Relaxed structures: Fddd SrN6(001) on F-43m SiGe(110)

3 cells of SrN6(001) on 5 of SiGe(110), with [110] along [1-1-2]; the film is strained by +3.6% and −1.5% in the plane and −1.5% along its normal. The learned potential PET-MAD placed the film on the substrate, for up to three pairs of terminations. DFT then relaxed up to 6 Å on each side of the interface, with the rest of the substrate held and the rest of the film rigid, and the same atoms of each slab alone.

The interface (60 Ge, 10 H, 126 N, 60 Si and 21 Sr atoms), relaxed in r2SCAN+rVV10:
277
Lattice="3.9106 5.5305 0 -11.7319 11.061 0 0 0 57.6" pbc="T T F"
H 0.014 0.519 6.796
H -1.949 3.64 6.766
H 1.962 3.64 6.766
H 0.014 6.05 6.796
H -3.897 6.05 6.796
H -5.86 9.171 6.766
H -1.949 9.171 6.766
H -7.808 11.581 6.796
H -3.897 11.581 6.796
H -5.86 14.701 6.766
Si 0.007 1.399 8.003
Ge -1.948 2.748 8.018
Si -3.903 6.929 8.003
Si 0.007 6.929 8.003
Ge -5.858 8.278 8.018
Ge -1.948 8.278 8.018
Si -7.814 12.46 8.003
Si -3.903 12.46 8.003
Ge -9.769 13.809 8.018
Ge -5.858 13.809 8.018
Si -1.95 4.153 9.938
Si 1.961 4.153 9.938
Ge -3.903 5.533 9.938
Ge 0.007 5.533 9.938
Si -9.771 9.684 9.938
Si -5.86 9.684 9.938
Si -1.95 9.684 9.938
Ge -11.725 11.063 9.938
Ge -7.814 11.063 9.938
Ge -3.903 11.063 9.938
Si 0.003 1.384 11.891
Ge -1.952 2.767 11.893
Si -3.908 6.914 11.891
Si 0.003 6.914 11.891
Ge -5.862 8.297 11.893
Ge -1.952 8.297 11.893
Si -7.819 12.445 11.891
Si -3.908 12.445 11.891
Ge -9.773 13.828 11.893
Ge -5.862 13.828 11.893
Ge 0 0 13.847
Si -1.955 4.148 13.847
Si 1.955 4.148 13.847
Ge -3.911 5.531 13.847
Ge 0 5.53 13.847
Si -9.777 9.678 13.847
Si -5.866 9.678 13.847
Si -1.955 9.678 13.847
Ge -7.821 11.061 13.847
Ge -3.911 11.061 13.847
Si 0 1.383 15.802
Ge -1.955 2.765 15.802
Ge 1.955 2.765 15.802
Si -3.911 6.913 15.802
Si 0 6.913 15.802
Ge -5.866 8.296 15.802
Ge -1.955 8.296 15.802
Si -7.821 12.444 15.802
Si -3.911 12.444 15.802
Ge -5.866 13.826 15.802
Ge 0 0 17.757
Si -1.955 4.148 17.757
Si 1.955 4.148 17.757
Ge -3.911 5.531 17.757
Ge 0 5.53 17.757
Si -9.777 9.678 17.757
Si -5.866 9.678 17.757
Si -1.955 9.678 17.757
Ge -7.821 11.061 17.757
Ge -3.911 11.061 17.757
Si 0 1.383 19.713
Ge -1.955 2.765 19.713
Ge 1.955 2.765 19.713
Si -3.911 6.913 19.713
Si 0 6.913 19.713
Ge -5.866 8.296 19.713
Ge -1.955 8.296 19.713
Si -7.821 12.444 19.713
Si -3.911 12.444 19.713
Ge -5.866 13.826 19.713
Ge 0 0 21.668
Si -1.955 4.148 21.668
Si 1.955 4.148 21.668
Ge -3.911 5.531 21.668
Ge 0 5.53 21.668
Si -9.777 9.678 21.668
Si -5.866 9.678 21.668
Si -1.955 9.678 21.668
Ge -7.821 11.061 21.668
Ge -3.911 11.061 21.668
Si 0 1.383 23.623
Ge -1.955 2.765 23.623
Ge 1.955 2.765 23.623
Si -3.911 6.913 23.623
Si 0 6.913 23.623
Ge -5.866 8.296 23.623
Ge -1.955 8.296 23.623
Si -7.821 12.444 23.623
Si -3.911 12.444 23.623
Ge -5.866 13.826 23.623
Si -1.949 4.177 25.544
Ge 0.016 0.04 25.59
Si 1.981 4.18 25.555
Ge -3.92 5.526 25.564
Ge 0.014 5.555 25.605
Si -1.953 9.641 25.629
Si -9.802 9.657 25.589
Si -5.858 9.665 25.585
Ge -7.83 11.017 25.567
Ge -3.903 11.063 25.615
Ge -1.966 2.755 27.437
Si 0.042 1.462 27.525
Ge 1.995 2.835 27.513
Si -3.875 6.928 27.536
Ge -5.91 8.244 27.513
Ge -5.876 13.768 27.527
Ge -1.869 8.291 27.64
Si -7.882 12.371 27.576
Si 0.056 6.825 27.655
Si -3.94 12.351 27.659
Ge -3.989 5.18 29.169
Si -1.752 4.266 29.296
Si 2.238 4.269 29.433
Si -10.273 9.699 29.426
Si -5.846 9.784 29.384
Ge -8.026 10.742 29.352
Ge -0.02 0.451 29.654
Ge 0.152 5.625 29.778
Si -2.068 9.538 29.759
Ge -3.912 11.195 29.791
N -1.598 3.125 30.726
N -6.733 14.091 30.728
N -9.072 14.181 30.744
N -5.986 8.552 30.793
N -5.066 7.798 30.938
N -4.187 7.067 31.063
N -7.926 13.814 31.225
N -2.498 2.765 31.429
N 0.619 7.872 32.127
Sr 0.699 2.366 32.231
Sr -4.71 13.411 32.188
Sr -1.973 7.764 32.499
N 2.817 6.273 33.525
N -6.626 10.638 33.528
N -6.302 11.765 33.528
N 2.505 5.144 33.587
N -6.949 9.511 33.558
N -3.704 9.514 33.56
N -3.383 10.642 33.597
N -3.066 11.77 33.613
N -1.025 3.841 33.692
N 2.185 4.021 33.688
N -3.724 6.265 33.743
N -9.847 10.636 33.728
N -9.578 11.778 33.68
N -4.116 5.158 33.759
N -0.598 9.592 33.833
N -6.197 15.027 33.763
N -0.785 4.978 33.854
N -0.551 6.112 34.003
Sr -7.923 13.423 35.024
Sr 1.199 7.848 35.084
Sr -5.345 7.922 35.1
N 0.541 2.368 36.522
N -0.569 2.69 36.535
N -2.888 4.857 36.471
N -4.011 5.161 36.515
N 2.507 5.161 36.515
N -5.146 5.453 36.475
N 1.372 5.453 36.475
N -7.461 7.614 36.542
N -0.944 7.614 36.542
N -2.066 7.899 36.522
N -3.176 8.221 36.535
N -5.495 10.388 36.471
N -6.618 10.692 36.515
N -7.753 10.984 36.475
N -10.068 13.145 36.542
N -4.673 13.429 36.522
N -5.783 13.751 36.535
N -8.102 15.918 36.471
Sr -0.756 5.146 37.947
Sr -9.881 10.677 37.947
Sr -3.363 10.677 37.947
N -5.328 7.923 39.333
N 1.19 7.923 39.333
N -7.935 13.454 39.333
N 0.13 1.285 39.367
N 0.553 2.384 39.391
N -2.297 3.49 39.361
N 0.967 3.489 39.372
N -5.74 6.82 39.361
N -2.477 6.815 39.367
N 0.778 6.82 39.361
N -2.054 7.914 39.391
N -8.158 9.02 39.372
N -4.904 9.02 39.361
N -1.64 9.02 39.372
N -5.084 12.346 39.367
N -8.347 12.35 39.361
N -4.661 13.445 39.391
N -7.511 14.551 39.361
Sr -4.017 5.154 40.785
Sr 2.501 5.154 40.785
Sr -6.624 10.684 40.785
N -1.584 2.092 42.188
N -0.763 5.133 42.24
N -4.191 7.622 42.188
N -5.315 7.927 42.233
N 1.203 7.927 42.233
N -6.449 8.219 42.193
N 0.068 8.219 42.193
N -9.887 10.664 42.24
N -3.37 10.664 42.24
N -6.798 13.153 42.188
N -7.922 13.457 42.233
N -9.056 13.749 42.193
N 0.36 4.849 42.26
N -1.872 5.455 42.253
N -8.765 10.38 42.26
N -2.247 10.38 42.26
N -10.997 10.986 42.253
N -4.479 10.986 42.253
Sr 0.547 2.381 43.665
Sr -2.06 7.912 43.665
Sr -4.667 13.442 43.665
N -1.174 4.05 45.084
N 2.082 4.054 45.079
N -0.751 5.149 45.109
N -4.025 5.158 45.051
N 2.493 5.158 45.051
N -3.6 6.255 45.078
N -0.337 6.254 45.09
N 2.917 6.255 45.078
N -7.043 9.585 45.079
N -3.781 9.581 45.084
N -0.525 9.585 45.079
N -9.876 10.679 45.109
N -6.632 10.688 45.051
N -3.358 10.679 45.109
N -9.461 11.785 45.09
N -6.207 11.785 45.078
N -2.944 11.785 45.09
N -6.388 15.111 45.084
Sr -5.319 7.922 46.507
Sr 1.198 7.922 46.507
Sr -7.927 13.453 46.507
N 0.549 2.398 47.939
N -2.059 7.928 47.939
N -4.666 13.459 47.939
N -0.51 2.898 47.955
N -2.937 4.7 47.955
N -4.013 5.161 47.981
N 2.505 5.161 47.981
N -5.087 5.624 47.978
N 1.431 5.624 47.978
N -7.518 7.429 47.956
N -1 7.429 47.956
N -3.117 8.428 47.955
N -5.545 10.23 47.955
N -6.62 10.691 47.981
N -7.694 11.155 47.978
N -10.125 12.96 47.956
N -5.724 13.959 47.955
N -8.152 15.761 47.955
Sr -0.763 5.165 49.388
Sr -9.887 10.695 49.388
Sr -3.37 10.695 49.388
N -2.036 3.349 50.739
N -6.025 6.984 50.738
N 0.493 6.984 50.738
N -5.334 7.932 50.729
N 1.184 7.932 50.729
N -4.643 8.88 50.739
N -8.632 12.515 50.738
N -7.941 13.463 50.729
N -7.25 14.41 50.739

The strained slab of Fddd SrN6(001) alone (126 N and 21 Sr atoms), relaxed in r2SCAN+rVV10:
147
Lattice="3.9106 5.5305 0 -11.7319 11.061 0 0 0 33.6" pbc="T T F"
N -1.534 2.435 6.887
N -6.478 7.815 6.889
N 0.04 7.815 6.889
N -5.309 7.89 6.896
N 1.208 7.89 6.896
N -4.141 7.965 6.886
N -9.085 13.345 6.888
N -7.917 13.421 6.896
N -6.748 13.496 6.886
Sr 0.557 2.37 8.267
Sr -2.05 7.901 8.267
Sr -4.657 13.431 8.267
N 2.221 4.002 9.611
N -4.006 5.138 9.598
N 2.512 5.138 9.598
N -3.716 6.273 9.611
N 2.802 6.273 9.611
N -6.904 9.533 9.611
N -0.386 9.533 9.611
N -6.613 10.668 9.598
N -6.323 11.804 9.611
N -1 3.994 9.754
N -0.747 5.139 9.768
N -0.494 6.283 9.762
N -3.607 9.524 9.754
N -9.871 10.669 9.768
N -3.354 10.669 9.768
N -9.619 11.814 9.762
N -3.101 11.814 9.762
N -6.214 15.055 9.754
Sr -5.306 7.904 11.083
Sr 1.211 7.904 11.083
Sr -7.914 13.434 11.083
N 0.558 2.362 12.548
N -2.87 4.851 12.496
N -3.994 5.156 12.541
N 2.524 5.156 12.541
N -5.128 5.448 12.501
N 1.389 5.448 12.501
N -2.049 7.893 12.548
N -5.477 10.382 12.496
N -6.601 10.686 12.541
N -7.736 10.978 12.501
N -4.656 13.423 12.548
N -8.084 15.913 12.496
N -0.551 2.685 12.561
N -7.444 7.609 12.568
N -0.926 7.609 12.568
N -3.158 8.215 12.561
N -10.051 13.139 12.568
N -5.765 13.746 12.561
Sr -0.739 5.141 13.973
Sr -9.864 10.671 13.973
Sr -3.346 10.671 13.973
N 0.147 1.279 15.392
N 0.57 2.378 15.417
N -2.279 3.484 15.386
N 0.984 3.483 15.398
N -5.722 6.814 15.387
N -2.46 6.81 15.392
N 0.796 6.814 15.387
N -5.311 7.918 15.359
N -2.037 7.909 15.417
N 1.207 7.918 15.359
N -8.141 9.014 15.398
N -4.886 9.014 15.386
N -1.623 9.014 15.398
N -8.329 12.345 15.387
N -5.067 12.34 15.392
N -7.918 13.448 15.359
N -4.644 13.439 15.417
N -7.494 14.545 15.386
Sr -3.999 5.148 16.811
Sr 2.518 5.148 16.811
Sr -6.606 10.679 16.811
N -1.567 2.086 18.214
N -4.174 7.617 18.214
N -6.432 8.213 18.218
N 0.086 8.213 18.218
N -6.781 13.147 18.214
N -9.039 13.744 18.218
N 0.377 4.843 18.286
N -0.745 5.128 18.266
N -1.855 5.45 18.279
N -5.297 7.921 18.258
N 1.221 7.921 18.258
N -8.747 10.374 18.286
N -2.23 10.374 18.286
N -9.87 10.658 18.266
N -3.352 10.658 18.266
N -10.98 10.98 18.279
N -4.462 10.98 18.279
N -7.904 13.452 18.258
Sr 0.565 2.376 19.691
Sr -2.043 7.906 19.691
Sr -4.65 13.437 19.691
N -1.156 4.045 21.11
N 2.099 4.049 21.105
N -0.733 5.143 21.135
N -4.007 5.152 21.077
N 2.511 5.152 21.077
N -3.583 6.249 21.104
N -0.319 6.249 21.116
N 2.935 6.249 21.104
N -7.026 9.579 21.105
N -3.763 9.575 21.11
N -0.508 9.579 21.105
N -9.858 10.674 21.135
N -6.614 10.683 21.077
N -3.34 10.674 21.135
N -9.444 11.779 21.116
N -6.19 11.78 21.104
N -2.926 11.779 21.116
N -6.37 15.106 21.11
Sr -5.302 7.917 22.533
Sr 1.216 7.917 22.533
Sr -7.909 13.447 22.533
N 0.566 2.392 23.965
N -0.492 2.892 23.981
N -2.92 4.694 23.98
N -3.995 5.155 24.007
N 2.522 5.155 24.007
N -5.069 5.618 24.004
N 1.448 5.618 24.004
N -7.5 7.424 23.982
N -0.983 7.424 23.982
N -2.041 7.923 23.965
N -3.099 8.423 23.981
N -5.527 10.225 23.98
N -6.602 10.686 24.007
N -7.677 11.149 24.004
N -10.107 12.954 23.982
N -4.648 13.453 23.965
N -5.707 13.953 23.981
N -8.134 15.755 23.98
Sr -0.745 5.159 25.414
Sr -9.87 10.689 25.414
Sr -3.352 10.689 25.414
N -2.019 3.344 26.765
N -6.008 6.979 26.764
N 0.51 6.979 26.764
N -5.317 7.926 26.755
N 1.201 7.926 26.755
N -4.626 8.874 26.765
N -8.615 12.509 26.764
N -7.924 13.457 26.755
N -7.233 14.405 26.765

The interface (60 Ge, 10 H, 126 N, 60 Si and 21 Sr atoms), relaxed in r2SCAN+rVV10:
277
Lattice="3.9106 5.5305 0 -11.7319 11.061 0 0 0 57.6" pbc="T T F"
H 0.014 0.519 6.613
H -1.949 3.64 6.583
H 1.962 3.64 6.583
H 0.014 6.05 6.613
H -3.897 6.05 6.613
H -5.86 9.171 6.583
H -1.949 9.171 6.583
H -7.808 11.581 6.613
H -3.897 11.581 6.613
H -5.86 14.701 6.583
Si 0.007 1.399 7.821
Ge -1.948 2.748 7.836
Si -3.903 6.929 7.821
Si 0.007 6.929 7.821
Ge -5.858 8.278 7.836
Ge -1.948 8.278 7.836
Si -7.814 12.46 7.821
Si -3.903 12.46 7.821
Ge -9.769 13.809 7.836
Ge -5.858 13.809 7.836
Si -1.95 4.153 9.755
Si 1.961 4.153 9.755
Ge -3.903 5.533 9.756
Ge 0.007 5.533 9.756
Si -9.771 9.684 9.755
Si -5.86 9.684 9.755
Si -1.95 9.684 9.755
Ge -11.725 11.063 9.756
Ge -7.814 11.063 9.756
Ge -3.903 11.063 9.756
Si 0.003 1.384 11.708
Ge -1.952 2.767 11.71
Si -3.908 6.914 11.708
Si 0.003 6.914 11.708
Ge -5.862 8.297 11.71
Ge -1.952 8.297 11.71
Si -7.819 12.445 11.708
Si -3.908 12.445 11.708
Ge -9.773 13.828 11.71
Ge -5.862 13.828 11.71
Ge 0 0 13.664
Si -1.955 4.148 13.664
Si 1.955 4.148 13.664
Ge -3.911 5.531 13.664
Ge 0 5.53 13.664
Si -9.777 9.678 13.664
Si -5.866 9.678 13.664
Si -1.955 9.678 13.664
Ge -7.821 11.061 13.664
Ge -3.911 11.061 13.664
Si 0 1.383 15.619
Ge -1.955 2.765 15.619
Ge 1.955 2.765 15.619
Si -3.911 6.913 15.619
Si 0 6.913 15.619
Ge -5.866 8.296 15.619
Ge -1.955 8.296 15.619
Si -7.821 12.444 15.619
Si -3.911 12.444 15.619
Ge -5.866 13.826 15.619
Ge 0 0 17.575
Si -1.955 4.148 17.575
Si 1.955 4.148 17.575
Ge -3.911 5.531 17.575
Ge 0 5.53 17.575
Si -9.777 9.678 17.575
Si -5.866 9.678 17.575
Si -1.955 9.678 17.575
Ge -7.821 11.061 17.575
Ge -3.911 11.061 17.575
Si 0 1.383 19.53
Ge -1.955 2.765 19.53
Ge 1.955 2.765 19.53
Si -3.911 6.913 19.53
Si 0 6.913 19.53
Ge -5.866 8.296 19.53
Ge -1.955 8.296 19.53
Si -7.821 12.444 19.53
Si -3.911 12.444 19.53
Ge -5.866 13.826 19.53
Ge 0 0 21.485
Si -1.955 4.148 21.485
Si 1.955 4.148 21.485
Ge -3.911 5.531 21.485
Ge 0 5.53 21.485
Si -9.777 9.678 21.485
Si -5.866 9.678 21.485
Si -1.955 9.678 21.485
Ge -7.821 11.061 21.485
Ge -3.911 11.061 21.485
Si 0 1.383 23.441
Ge -1.955 2.765 23.441
Ge 1.955 2.765 23.441
Si -3.911 6.913 23.441
Si 0 6.913 23.441
Ge -5.866 8.296 23.441
Ge -1.955 8.296 23.441
Si -7.821 12.444 23.441
Si -3.911 12.444 23.441
Ge -5.866 13.826 23.441
Ge 0.001 0.021 25.441
Si -1.933 4.135 25.427
Si 1.957 4.155 25.393
Ge -3.887 5.543 25.416
Ge 0.007 5.543 25.404
Si -9.755 9.717 25.379
Si -5.883 9.663 25.393
Si -1.934 9.691 25.382
Ge -3.916 11.028 25.378
Ge -7.8 11.088 25.388
Ge -5.909 8.245 27.32
Ge -1.937 8.297 27.31
Si -7.774 12.519 27.298
Ge -9.774 13.804 27.312
Ge -5.81 13.875 27.322
Ge -1.902 2.7 27.416
Si -3.899 6.934 27.383
Si 0.015 6.904 27.385
Si -3.965 12.346 27.395
Si 0.064 1.27 27.527
Si -1.974 4.553 28.904
Si -1.929 9.91 29.088
Si 2.062 4.213 29.181
Si -6.241 9.661 29.244
Si -9.475 9.805 29.212
Ge -4.091 10.882 29.291
Ge 0.076 5.649 29.426
Ge -7.742 11.475 29.386
Ge -3.909 5.845 29.53
Ge -11.586 11.04 29.622
N -6.696 8.465 30.469
N -9.026 8.813 30.62
N 1.798 3.048 30.657
N -1.828 8.979 30.701
N 0.643 3.058 31.038
N -7.92 8.288 30.964
N -0.707 8.733 31.049
N -0.44 3.074 31.398
N 0.37 8.515 31.382
Sr -6.41 6.532 32.087
Sr -9.093 11.744 32.153
Sr 0.109 6.197 32.567
N -4.416 9.136 33.413
N -4.2 10.288 33.394
N -7.316 13.389 33.426
N -7.068 14.534 33.45
N -4.636 7.984 33.457
N -10.733 10.149 33.504
N -7.471 10.245 33.642
N -1.885 3.457 33.714
N -1.681 4.61 33.667
N -4.938 4.723 33.705
N -2.082 2.309 33.783
N 1.242 2.257 33.824
N 1.474 3.402 33.81
N 1.707 4.552 33.77
N -1.454 7.951 33.821
N -7.688 9.1 33.797
N -1.245 9.108 33.779
N -7.891 7.958 33.932
Sr -5.757 11.813 35.004
Sr -0.511 0.663 35.12
Sr -3.208 6.318 35.066
N -0.73 3.17 36.473
N -1.865 3.462 36.513
N -2.988 3.766 36.469
N -5.307 5.933 36.534
N 1.211 5.933 36.534
N -6.417 6.256 36.52
N 0.101 6.255 36.52
N -1.021 6.54 36.54
N -3.337 8.701 36.473
N -4.472 8.993 36.513
N -5.595 9.297 36.469
N -7.914 11.464 36.534
N -9.024 11.786 36.52
N -10.146 12.07 36.54
N -3.629 12.07 36.54
N -5.944 14.231 36.473
N -7.079 14.523 36.513
N -8.202 14.827 36.469
Sr 1.398 3.477 37.945
Sr -7.726 9.008 37.945
Sr -1.209 9.008 37.945
N -0.547 0.7 39.332
N -3.155 6.231 39.332
N -5.762 11.761 39.332
N -0.136 1.804 39.359
N -3.579 5.134 39.359
N -0.325 5.135 39.37
N 2.939 5.134 39.359
N -6.428 6.24 39.389
N 0.089 6.24 39.389
N -6.005 7.339 39.365
N -2.743 7.334 39.359
N 0.512 7.339 39.365
N -9.45 10.665 39.37
N -6.186 10.664 39.359
N -2.932 10.665 39.37
N -9.036 11.77 39.389
N -8.613 12.869 39.365
N -5.35 12.865 39.359
Sr -1.859 3.47 40.783
Sr -4.466 9 40.783
Sr -7.073 14.531 40.783
N -0.561 0.697 42.231
N 1.405 3.49 42.238
N -2.033 5.935 42.191
N -3.168 6.227 42.231
N -4.292 6.532 42.186
N 2.226 6.532 42.186
N -7.72 9.021 42.238
N -1.202 9.021 42.238
N -11.158 11.466 42.191
N -4.64 11.466 42.191
N -5.775 11.758 42.231
N -6.899 12.062 42.186
N 0.282 3.774 42.258
N -6.611 8.699 42.251
N -0.093 8.699 42.251
N -8.843 9.305 42.258
N -2.325 9.305 42.258
N -9.218 14.229 42.251
Sr -6.423 6.242 43.663
Sr 0.095 6.242 43.663
Sr -9.03 11.773 43.663
N -1.851 3.466 45.049
N -4.458 8.996 45.049
N -7.065 14.527 45.049
N -2.275 2.369 45.077
N 0.979 2.369 45.088
N 1.393 3.475 45.107
N -4.702 4.573 45.083
N -1.44 4.569 45.077
N 1.816 4.573 45.083
N -8.146 7.9 45.088
N -4.882 7.899 45.077
N -1.628 7.9 45.088
N -7.732 9.005 45.107
N -1.214 9.005 45.107
N -10.564 10.1 45.077
N -7.309 10.104 45.083
N -4.047 10.1 45.077
N -7.489 13.43 45.077
Sr -0.557 0.701 46.493
Sr -3.164 6.232 46.493
Sr -5.772 11.762 46.493
N -5.356 5.749 47.913
N 1.162 5.749 47.913
N -6.427 6.217 47.903
N 0.09 6.217 47.903
N -0.982 6.685 47.917
N -7.963 11.279 47.913
N -9.034 11.748 47.903
N -10.107 12.215 47.917
N -3.589 12.215 47.917
N -2.895 4.002 48.031
N -5.502 9.532 48.031
N -8.109 15.063 48.031
N -0.826 2.915 48.068
N -1.86 3.461 48.062
N -3.433 8.446 48.068
N -4.467 8.991 48.062
N -6.04 13.976 48.068
N -7.074 14.522 48.062
Sr 1.414 3.454 49.326
Sr -7.711 8.985 49.326
Sr -1.193 8.985 49.326
N -6.339 6.236 50.918
N 0.178 6.236 50.918
N -6.643 7.365 50.89
N -0.125 7.365 50.89
N -8.947 11.767 50.918
N -9.25 12.895 50.89
N 0.481 5.108 50.952
N -8.643 10.639 50.952
N -2.126 10.639 50.952

The strained slab of Fddd SrN6(001) alone (126 N and 21 Sr atoms), relaxed in r2SCAN+rVV10:
147
Lattice="3.9106 5.5305 0 -11.7319 11.061 0 0 0 33.6" pbc="T T F"
N 1.487 3.563 6.699
N 0.83 4.53 6.685
N -6.972 8.13 6.701
N -0.449 8.134 6.702
N -7.639 9.091 6.701
N -1.115 9.096 6.701
N -8.305 10.053 6.688
N -1.781 10.057 6.687
N -9.587 13.656 6.699
Sr -6.344 6.318 8.258
Sr 0.175 6.319 8.257
Sr -8.953 11.848 8.257
N -1.998 2.401 9.495
N -1.781 3.553 9.481
N -1.564 4.704 9.494
N -4.606 7.931 9.495
N -4.389 9.082 9.481
N -10.69 10.233 9.495
N -4.172 10.233 9.494
N -7.214 13.462 9.494
N -6.997 14.613 9.481
N 1.195 2.413 9.765
N 1.476 3.551 9.767
N -4.761 4.689 9.761
N 1.757 4.689 9.762
N -7.93 7.944 9.764
N -1.412 7.944 9.764
N -7.65 9.082 9.767
N -1.131 9.082 9.767
N -7.368 10.22 9.761
Sr -0.481 0.787 11.065
Sr -3.088 6.317 11.065
Sr -5.695 11.848 11.065
N -0.659 3.243 12.466
N -1.794 3.535 12.506
N -2.917 3.839 12.462
N -5.236 6.006 12.527
N 1.282 6.006 12.527
N -6.346 6.329 12.513
N 0.172 6.329 12.513
N -0.95 6.613 12.534
N -3.266 8.774 12.466
N -4.401 9.066 12.506
N -5.524 9.37 12.462
N -7.843 11.537 12.527
N -8.953 11.859 12.513
N -10.075 12.143 12.534
N -3.558 12.143 12.534
N -5.873 14.304 12.466
N -7.008 14.596 12.506
N -8.131 14.9 12.462
Sr 1.469 3.55 13.938
Sr -7.655 9.081 13.938
Sr -1.138 9.081 13.938
N -0.476 0.774 15.325
N -3.084 6.304 15.325
N -5.691 11.835 15.325
N -0.065 1.877 15.353
N -3.508 5.207 15.352
N -0.254 5.208 15.363
N 3.01 5.207 15.352
N -6.357 6.313 15.382
N 0.16 6.313 15.382
N -5.935 7.412 15.358
N -2.672 7.407 15.353
N 0.583 7.412 15.358
N -9.379 10.738 15.363
N -6.115 10.738 15.352
N -2.861 10.738 15.363
N -8.965 11.843 15.382
N -8.542 12.942 15.358
N -5.279 12.938 15.353
Sr -1.788 3.543 16.776
Sr -4.395 9.073 16.776
Sr -7.002 14.604 16.776
N -0.49 0.77 18.224
N 1.476 3.563 18.231
N -1.962 6.009 18.184
N -3.097 6.301 18.224
N -4.221 6.605 18.18
N 2.297 6.605 18.18
N -6.54 8.772 18.244
N -0.022 8.772 18.244
N -7.649 9.094 18.231
N -1.131 9.094 18.231
N -11.087 11.539 18.184
N -4.569 11.539 18.184
N -5.704 11.831 18.224
N -6.828 12.135 18.18
N -9.147 14.302 18.244
N 0.353 3.848 18.251
N -8.772 9.378 18.251
N -2.254 9.378 18.251
Sr -6.352 6.316 19.656
Sr 0.166 6.316 19.656
Sr -8.959 11.846 19.656
N -1.78 3.539 21.042
N -4.387 9.069 21.042
N -6.994 14.6 21.042
N -2.204 2.442 21.07
N 1.05 2.442 21.081
N 1.464 3.548 21.1
N -4.631 4.646 21.076
N -1.369 4.642 21.07
N 1.887 4.646 21.076
N -8.075 7.973 21.081
N -4.811 7.972 21.07
N -1.557 7.973 21.081
N -7.661 9.078 21.1
N -1.143 9.078 21.1
N -10.493 10.173 21.07
N -7.238 10.177 21.076
N -3.976 10.173 21.07
N -7.418 13.503 21.07
Sr -0.486 0.774 22.486
Sr -3.093 6.305 22.486
Sr -5.701 11.835 22.486
N -5.285 5.822 23.906
N 1.233 5.822 23.906
N -6.356 6.29 23.896
N 0.161 6.29 23.896
N -0.911 6.758 23.91
N -7.892 11.352 23.906
N -8.963 11.821 23.896
N -10.036 12.288 23.91
N -3.518 12.288 23.91
N -2.824 4.075 24.024
N -5.431 9.605 24.024
N -8.038 15.136 24.024
N -0.755 2.988 24.061
N -1.788 3.534 24.055
N -3.362 8.519 24.061
N -4.396 9.065 24.055
N -5.969 14.049 24.061
N -7.003 14.595 24.055
Sr 1.485 3.527 25.319
Sr -7.64 9.058 25.319
Sr -1.122 9.058 25.319
N 0.552 5.181 26.945
N -6.268 6.31 26.911
N 0.249 6.31 26.911
N -6.572 7.438 26.883
N -0.054 7.438 26.883
N -8.572 10.712 26.945
N -2.055 10.712 26.945
N -8.876 11.84 26.911
N -9.179 12.968 26.883
